Relaxed crystal structures

BaTiS3 (P63mc), relaxed in r2SCAN:
{"group": "P6_3mc", "cell": {"a": 6.799, "c": 5.851}, "sites": [["Ba", "2b", "1/3", "2/3", 0.75], ["Ti", "2a", 0, 0, 0.0385], ["S", "6c", 0.1653, 0.8347, 0.2538]]}

BaPbGa2S6 (P1), relaxed in r2SCAN:
{"group": "P1", "cell": {"a": 6.373, "b": 6.683, "c": 6.324, "alpha": 105.1, "beta": 97.75, "gamma": 97.13}, "sites": [["Ba", "1a", 0, 0, 0], ["Pb", "1a", 0.5413, 0.4284, 0.7864], ["Ga", "1a", 0.8549, 0.5851, 0.3731], ["Ga", "1a", 0.4114, 0.839, 0.5042], ["S", "1a", 0.4505, 0.7935, 0.8544], ["S", "1a", 0.911, 0.5009, 0.6995], ["S", "1a", 0.7458, 0.9019, 0.4275], ["S", "1a", 0.2517, 0.1345, 0.5562], ["S", "1a", 0.6256, 0.306, 0.1285], ["S", "1a", 0.165, 0.6036, 0.236]]}

RaBaTi2S6 (P3m1), relaxed in r2SCAN:
{"group": "P3m1", "cell": {"a": 6.859, "c": 5.865}, "sites": [["Ba", "1b", "1/3", "2/3", 0.75], ["Ra", "1c", "2/3", "1/3", 0.2523], ["Ti", "1a", 0, 0, 0.0394], ["Ti", "1a", 0, 0, 0.539], ["S", "3d", 0.1642, 0.8358, 0.2537], ["S", "3d", 0.8363, 0.1637, 0.754]]}

BaTaS3 (P63/mmc), relaxed in r2SCAN:
{"group": "P6_3/mmc", "cell": {"a": 6.924, "c": 5.7}, "sites": [["Ba", "2c", "1/3", "2/3", 0.25], ["Ta", "2a", 0, 0, 0], ["S", "6h", 0.8305, 0.661, 0.25]]}

RbBaTa2S6 (P-3m1), relaxed in r2SCAN:
{"group": "P-3m1", "cell": {"a": 6.983, "c": 11.725}, "sites": [["Ba", "2d", "2/3", "1/3", 0.1273], ["Rb", "2d", "1/3", "2/3", 0.3765], ["Ta", "1a", 0, 0, 0], ["Ta", "2c", 0, 0, 0.2608], ["Ta", "1b", 0, 0, 0.5], ["S", "6i", 0.1636, 0.8364, 0.1235], ["S", "6i", 0.8353, 0.1647, 0.3736]]}

CsBaTa2S6 (P-3m1), relaxed in r2SCAN:
{"group": "P-3m1", "cell": {"a": 7.077, "c": 11.752}, "sites": [["Ba", "2d", "2/3", "1/3", 0.1231], ["Cs", "2d", "1/3", "2/3", 0.3762], ["Ta", "1a", 0, 0, 0], ["Ta", "2c", 0, 0, 0.2608], ["Ta", "1b", 0, 0, 0.5], ["S", "6i", 0.1618, 0.8382, 0.1228], ["S", "6i", 0.8377, 0.1623, 0.3728]]}

CsBaNb2S6 (P-3m1), relaxed in r2SCAN:
{"group": "P-3m1", "cell": {"a": 7.076, "c": 11.792}, "sites": [["Ba", "2d", "2/3", "1/3", 0.1148], ["Cs", "2d", "1/3", "2/3", 0.3744], ["Nb", "1a", 0, 0, 0], ["Nb", "2c", 0, 0, 0.2636], ["Nb", "1b", 0, 0, 0.5], ["S", "6i", 0.1623, 0.8377, 0.1227], ["S", "6i", 0.8367, 0.1633, 0.3727]]}

CsBaNb2S6 (Cm), relaxed in PBEsol:
{"group": "Cm", "cell": {"a": 11.98, "b": 6.921, "c": 11.607, "beta": 89.19}, "sites": [["Ba", "2a", 0.6667, 0, 0.117], ["Ba", "2a", 0.3435, 0, 0.8547], ["Cs", "2a", 0.3372, 0, 0.3607], ["Cs", "2a", 0.6642, 0, 0.6036], ["Nb", "2a", 0.0333, 0, -0.0187], ["Nb", "2a", 0.986, 0, 0.2396], ["Nb", "2a", 0.9807, 0, 0.7255], ["Nb", "2a", 0.0143, 0, 0.4824], ["S", "2a", 0.1808, 0, 0.1075], ["S", "4b", 0.9261, 0.2439, 0.102], ["S", "2a", 0.8387, 0, 0.8708], ["S", "4b", 0.0865, 0.2501, 0.8542], ["S", "2a", 0.8337, 0, 0.3626], ["S", "4b", 0.0856, 0.2453, 0.3509], ["S", "2a", 0.1634, 0, 0.6159], ["S", "4b", 0.9154, 0.2489, 0.6073]]}

CsBaNb2S6 (P-3m1), relaxed in PBEsol:
{"group": "P-3m1", "cell": {"a": 6.911, "c": 11.591}, "sites": [["Ba", "2d", "2/3", "1/3", 0.1209], ["Cs", "2d", "1/3", "2/3", 0.376], ["Nb", "1a", 0, 0, 0], ["Nb", "2c", 0, 0, 0.2584], ["Nb", "1b", 0, 0, 0.5], ["S", "6i", 0.1667, 0.8333, 0.1228], ["S", "6i", 0.8336, 0.1664, 0.3726]]}

CsBaTa2S6 (Cm), relaxed in PBEsol:
{"group": "Cm", "cell": {"a": 11.991, "b": 6.924, "c": 11.6, "beta": 89.4}, "sites": [["Ba", "2a", 0.665, 0, 0.129], ["Ba", "2a", 0.3359, 0, 0.8651], ["Cs", "2a", 0.3326, 0, 0.3738], ["Cs", "2a", 0.6631, 0, 0.617], ["Ta", "2a", 0.0183, 0, 0.9951], ["Ta", "2a", 0.9885, 0, 0.2513], ["Ta", "2a", 0.9857, 0, 0.7399], ["Ta", "2a", 0.0059, 0, 0.4956], ["S", "2a", 0.171, 0, 0.1208], ["S", "4b", 0.9198, 0.2461, 0.1165], ["S", "2a", 0.8352, 0, 0.8804], ["S", "4b", 0.0828, 0.2494, 0.8689], ["S", "2a", 0.8319, 0, 0.3731], ["S", "4b", 0.0813, 0.2458, 0.3657], ["S", "2a", 0.1608, 0, 0.626], ["S", "4b", 0.9139, 0.2482, 0.6213]]}

CsBaTa2S6 (Cm), relaxed in r2SCAN:
{"group": "Cm", "cell": {"a": 12.29, "b": 7.07, "c": 11.772, "beta": 88.27}, "sites": [["Ba", "2a", 0.666, 0, 0.127], ["Ba", "2a", 0.3393, 0, 0.8775], ["Cs", "2a", 0.3284, 0, 0.3704], ["Cs", "2a", 0.6595, 0, 0.6154], ["Ta", "2a", 0.0143, 0, 0.9905], ["Ta", "2a", 0.9881, 0, 0.2545], ["Ta", "2a", 0.985, 0, 0.7323], ["Ta", "2a", -0.0021, 0, 0.4946], ["S", "2a", 0.1651, 0, 0.112], ["S", "4b", 0.9211, 0.24, 0.1172], ["S", "2a", 0.8372, 0, 0.88], ["S", "4b", 0.0776, 0.2441, 0.8652], ["S", "2a", 0.8316, 0, 0.3717], ["S", "4b", 0.0762, 0.2418, 0.3629], ["S", "2a", 0.1529, 0, 0.6184], ["S", "4b", 0.9107, 0.2445, 0.6211]]}

CsBaTa2S6 (P-6), relaxed in r2SCAN:
{"group": "P-6", "cell": {"a": 7.129, "c": 11.771}, "sites": [["Cs", "1c", "1/3", "2/3", 0], ["Cs", "1d", "1/3", "2/3", 0.5], ["Ba", "2i", "2/3", "1/3", 0.2782], ["Ta", "2g", 0, 0, 0.1172], ["Ta", "2g", 0, 0, 0.3682], ["S", "3j", 0.8337, 0.158, 0], ["S", "3k", 0.8352, 0.1546, 0.5], ["S", "6l", 0.2016, 0.8851, 0.2505]]}

CsBaTa2S6 (P21/m), relaxed in r2SCAN:
{"group": "P2_1/m", "cell": {"a": 5.892, "b": 7.111, "c": 12.44, "beta": 86.09}, "sites": [["Ba", "2e", 0.7544, 0.25, 0.9148], ["Cs", "2e", 0.241, 0.25, 0.5793], ["Ta", "2e", 0.0381, 0.25, 0.2371], ["Ta", "2e", 0.5393, 0.25, 0.2376], ["S", "2e", 0.7683, 0.25, 0.3942], ["S", "4f", 0.8021, 0.4874, 0.1506], ["S", "2e", 0.3132, 0.25, 0.0762], ["S", "4f", 0.2794, 0.4943, 0.3113]]}
